Relaxed point defects in Ag2HgGeTe4 (I-42m)

Each is one defect in a periodic cell, named by the atoms that it adds and removes. Nearby atoms may have rearranged, and its site needn't be the most stable one. Unless it was free, the lattice is the bulk crystal's, which may come from another functional.

One Te vacancy (Ag12Ge6Hg6Te23), relaxed in r2SCAN+rVV10:
47
Lattice="3.1667 -9.5 -6.3113 -9.5 3.1667 -6.3113 25.3333 -6.3333 0" pbc="T T T"
Te 17.195 -11.086 -11.1
Te 8.061 -8.205 -11.061
Te 1.611 -8.087 -11.001
Ag -2.895 -6.613 -9.907
Ag -6.603 -2.917 -9.9
Ag 6.269 -9.585 -9.496
Ag 9.385 -6.468 -9.453
Ag 3.113 -6.374 -9.501
Ag 12.571 -9.648 -9.443
Te 23.734 -14.123 -7.851
Te 4.858 -7.814 -7.915
Te 11.206 -7.817 -7.909
Te 7.821 -4.859 -7.895
Te -1.374 -1.371 -7.931
Te 14.19 -11.123 -7.81
Te 17.566 -7.937 -7.839
Te 1.56 -4.838 -7.832
Ge 19.281 -12.344 -6.62
Ge -0.004 -6.322 -6.375
Hg 9.556 -9.435 -6.253
Ge 6.331 -6.328 -6.343
Ge 12.666 -6.336 -6.32
Hg 3.28 -3.027 -6.306
Ge -6.316 -0.014 -6.343
Ge 0.054 0.061 -6.262
Hg 9.349 -3.14 -6.165
Hg 15.913 -9.564 -6.067
Hg -2.731 -2.753 -5.949
Te 17.409 -4.965 -4.779
Te 11.181 -4.831 -4.774
Te 7.665 -1.406 -4.793
Te 23.782 -11.295 -4.724
Te 20.394 -7.906 -4.714
Te 14.115 -7.822 -4.72
Te 7.857 -7.708 -4.715
Te 4.936 -4.804 -4.737
Te 1.396 -1.564 -4.705
Ag 25.313 -9.681 -3.093
Ag 15.742 -6.366 -3.062
Ag 22.013 -6.371 -3.087
Ag 9.618 -6.324 -3.086
Ag 12.594 -3.22 -3.058
Ag 6.323 -3.083 -3.084
Te 23.638 -8.053 -1.62
Te 14.416 -4.552 -1.547
Te 4.647 -1.629 -1.524
Hg 0.002 0.004 -0.076
